Relaxed crystal structures

RbBe2I5 (P31m), relaxed in r2SCAN+rVV10:
{"group": "P31m", "cell": {"a": 6.89, "c": 6.863}, "sites": [["Rb", "1a", 0, 0, 0.49], ["Be", "2b", "1/3", "2/3", 0.1492], ["I", "2b", "1/3", "2/3", 0.487], ["I", "3c", 0.3447, 0, 0.0068]]}

RbSr2I5 (I4/mcm), relaxed in PBEsol:
{"group": "I4/mcm", "cell": {"a": 9.049, "c": 15.315}, "sites": [["Rb", "4a", 0, 0, 0.25], ["Sr", "8h", 0.1555, 0.6555, 0], ["I", "4c", 0, 0, 0], ["I", "16l", 0.1489, 0.6489, 0.3643]]}

Rb3Zr2I7 (P-1), relaxed in r2SCAN+rVV10:
{"group": "P-1", "cell": {"a": 7.039, "b": 7.412, "c": 18.419, "alpha": 95.78, "beta": 86.38, "gamma": 90}, "sites": [["Zr", "2i", 0.1839, 0.1254, 0.0019], ["Zr", "2i", 0.1846, 0.6256, 0.002], ["I", "2i", 0.0622, 0.9041, 0.12], ["I", "2i", 0.062, 0.406, 0.1199], ["I", "2i", 0.5629, 0.1473, 0.0887], ["I", "2i", 0.5664, 0.6473, 0.0893], ["Rb", "2i", 0.2844, 0.2003, 0.3003], ["Rb", "2i", 0.7811, 0.6998, 0.2994], ["I", "2i", 0.2822, 0.7006, 0.3018], ["I", "2i", 0.7831, 0.2005, 0.3022], ["I", "2i", 0.2505, 0.2502, 0.5003], ["Rb", "2i", 0.2494, 0.7501, 0.4999]]}

Rb3Zr2I7 (C2/c), relaxed in r2SCAN+rVV10:
{"group": "C2/c", "cell": {"a": 10.241, "b": 10.241, "c": 36.757, "beta": 96.68}, "sites": [["Zr", "8f", 0.9721, 0.8471, 0.0005], ["Zr", "8f", 0.2221, 0.5968, 0.0006], ["I", "8f", 0.1721, 0.7712, 0.0601], ["I", "8f", 0.4211, 0.5219, 0.0602], ["I", "8f", 0.7916, 0.6478, 0.0443], ["I", "8f", 0.0389, 0.3953, 0.0448], ["Rb", "8f", 0.957, 0.7693, 0.1499], ["Rb", "8f", 0.9596, 0.2726, 0.1497], ["I", "8f", 0.2091, 0.5212, 0.1506], ["I", "8f", 0.7081, 0.5204, 0.1511], ["I", "4e", 0, 0.7701, 0.25], ["I", "4e", 0, 0.2715, 0.25], ["Rb", "8f", 0.2506, 0.5208, 0.2498]]}

Rb3Zr2I7 (C2/c), relaxed in PBEsol:
{"group": "C2/c", "cell": {"a": 10.129, "b": 10.128, "c": 37.332, "beta": 96.29}, "sites": [["Zr", "8f", 0.9705, 0.8452, 0.001], ["Zr", "8f", 0.2204, 0.595, 0.001], ["I", "8f", 0.1739, 0.7745, 0.0585], ["I", "8f", 0.423, 0.5252, 0.0585], ["I", "8f", 0.7916, 0.6491, 0.043], ["I", "8f", 0.0404, 0.3979, 0.0433], ["Rb", "8f", 0.9585, 0.7715, 0.1523], ["Rb", "8f", 0.9626, 0.2769, 0.152], ["I", "8f", 0.2123, 0.5259, 0.1509], ["I", "8f", 0.708, 0.5223, 0.152], ["I", "4e", 0, 0.7725, 0.25], ["I", "4e", 0, 0.2758, 0.25], ["Rb", "8f", 0.2515, 0.5242, 0.2496]]}

Rb3Zr2I7 (Pmma), relaxed in r2SCAN+rVV10:
{"group": "Pmma", "cell": {"a": 36.717, "b": 7.455, "c": 6.898}, "sites": [["Zr", "2e", 0.25, 0, 0.5791], ["Zr", "2f", 0.25, 0.5, 0.577], ["Zr", "4k", 0.25, 0.2498, 0.0745], ["I", "4i", 0.1981, 0, 0.2498], ["I", "4j", 0.1979, 0.5, 0.2465], ["I", "8l", 0.1973, 0.2507, 0.7476], ["Rb", "2a", 0, 0, 0], ["Rb", "2d", 0, 0.5, 0.5], ["I", "2b", 0, 0.5, 0], ["I", "2c", 0, 0, 0.5], ["I", "4i", 0.0989, 0, -0.0035], ["I", "4j", 0.0987, 0.5, 0.5038], ["Rb", "4j", 0.0996, 0.5, 0.0026], ["Rb", "4i", 0.0999, 0, 0.4979]]}

Rb3Hf2I7 (C2/c), relaxed in r2SCAN+rVV10:
{"group": "C2/c", "cell": {"a": 10.164, "b": 10.163, "c": 36.863, "beta": 96.78}, "sites": [["Hf", "8f", 0.9752, 0.8502, 0.0005], ["Hf", "8f", 0.2252, 0.5998, 0.0005], ["I", "8f", 0.1699, 0.7681, 0.0604], ["I", "8f", 0.419, 0.5191, 0.0605], ["I", "8f", 0.7892, 0.6454, 0.0435], ["I", "8f", 0.0364, 0.3927, 0.044], ["Rb", "8f", 0.9562, 0.7666, 0.1501], ["Rb", "8f", 0.9585, 0.2693, 0.1499], ["I", "8f", 0.2078, 0.5179, 0.1507], ["I", "8f", 0.7075, 0.5177, 0.1513], ["I", "4e", 0, 0.7673, 0.25], ["I", "4e", 0, 0.2683, 0.25], ["Rb", "8f", 0.2504, 0.5178, 0.2498]]}

Rb3Zr2I6Br (C2/c), relaxed in r2SCAN+rVV10:
{"group": "C2/c", "cell": {"a": 10.176, "b": 10.176, "c": 36.511, "beta": 96.61}, "sites": [["Zr", "8f", 0.9716, 0.8465, 0.0007], ["Zr", "8f", 0.2215, 0.5961, 0.0007], ["I", "8f", 0.173, 0.7722, 0.0607], ["I", "8f", 0.4221, 0.5229, 0.0608], ["I", "8f", 0.7926, 0.6489, 0.0449], ["I", "8f", 0.04, 0.3964, 0.0454], ["Rb", "8f", 0.9604, 0.7718, 0.1547], ["Rb", "8f", 0.961, 0.2726, 0.1545], ["I", "8f", 0.2089, 0.5216, 0.1516], ["I", "8f", 0.7099, 0.5226, 0.1519], ["Br", "4e", 0, 0.7721, 0.25], ["Br", "4e", 0, 0.2721, 0.25], ["Rb", "8f", 0.25, 0.5221, 0.2499]]}

Rb2KZr2I7 (C2/c), relaxed in r2SCAN+rVV10:
{"group": "C2/c", "cell": {"a": 10.192, "b": 10.191, "c": 36.732, "beta": 96.48}, "sites": [["Zr", "8f", 0.9717, 0.8467, 0.0006], ["Zr", "8f", 0.2217, 0.5963, 0.0007], ["I", "8f", 0.172, 0.7719, 0.0603], ["I", "8f", 0.4213, 0.5224, 0.0604], ["I", "8f", 0.7919, 0.6486, 0.0445], ["I", "8f", 0.0394, 0.3962, 0.045], ["K", "8f", 0.9598, 0.7722, 0.1536], ["Rb", "8f", 0.9602, 0.2747, 0.1491], ["I", "8f", 0.21, 0.5234, 0.1512], ["I", "8f", 0.7098, 0.5234, 0.1513], ["I", "4e", 0, 0.7729, 0.25], ["I", "4e", 0, 0.2738, 0.25], ["Rb", "8f", 0.2504, 0.5233, 0.25]]}

Rb3Zr2I7 (P2/m), relaxed in r2SCAN+rVV10:
{"group": "P2/m", "cell": {"a": 7.044, "b": 7.42, "c": 36.724, "beta": 90.59}, "sites": [["Zr", "2m", 0.0806, 0, 0.1028], ["Zr", "2n", 0.0814, 0.5, 0.1029], ["Zr", "4o", 0.712, 0.2499, 0.101], ["I", "4o", 0.9819, 0.251, 0.1616], ["I", "2m", 0.4767, 0, 0.1461], ["I", "2n", 0.4803, 0.5, 0.1464], ["I", "2m", 0.8102, 0, 0.0422], ["I", "2n", 0.8106, 0.5, 0.0422], ["I", "4o", 0.315, 0.2501, 0.0577], ["Rb", "2m", 0.2388, 0, 0.2509], ["Rb", "2n", 0.735, 0.5, 0.2507], ["I", "2n", 0.2365, 0.5, 0.2523], ["I", "2m", 0.7378, 0, 0.2524], ["I", "2m", 0.2427, 0, 0.3502], ["I", "2n", 0.7419, 0.5, 0.3501], ["Rb", "2n", 0.242, 0.5, 0.3511], ["Rb", "2m", 0.7427, 0, 0.3511], ["Rb", "2m", 0.2475, 0, 0.45], ["Rb", "2n", 0.7473, 0.5, 0.4499], ["I", "2n", 0.2474, 0.5, 0.4505], ["I", "2m", 0.7475, 0, 0.4505]]}

Rb3Zr2I7 (Amm2), relaxed in r2SCAN+rVV10:
{"group": "Amm2", "cell": {"a": 11.056, "b": 16.874, "c": 16.412}, "sites": [["Rb", "2a", 0, 0, 0], ["Rb", "8f", 0.2381, 0.1563, 0.2251], ["Rb", "8f", 0.2574, 0.1653, 0.9406], ["Zr", "4c", 0.2773, 0, 0.5791], ["Zr", "4e", 0.5, 0.0913, 0.4853], ["Zr", "4e", 0.5, 0.0955, 0.6789], ["I", "2a", 0, 0, 0.5783], ["I", "2b", 0.5, 0, 0.332], ["I", "2b", 0.5, 0, 0.8307], ["I", "4c", 0.3027, 0, 0.0768], ["I", "4d", 0, 0.1896, 0.0822], ["I", "4d", 0, 0.239, 0.8335], ["I", "4e", 0.5, 0.2423, 0.5789], ["I", "4e", 0.5, 0.2464, 0.8212], ["I", "8f", 0.2426, 0.1198, 0.7037], ["I", "8f", 0.2439, 0.1202, 0.4545]]}
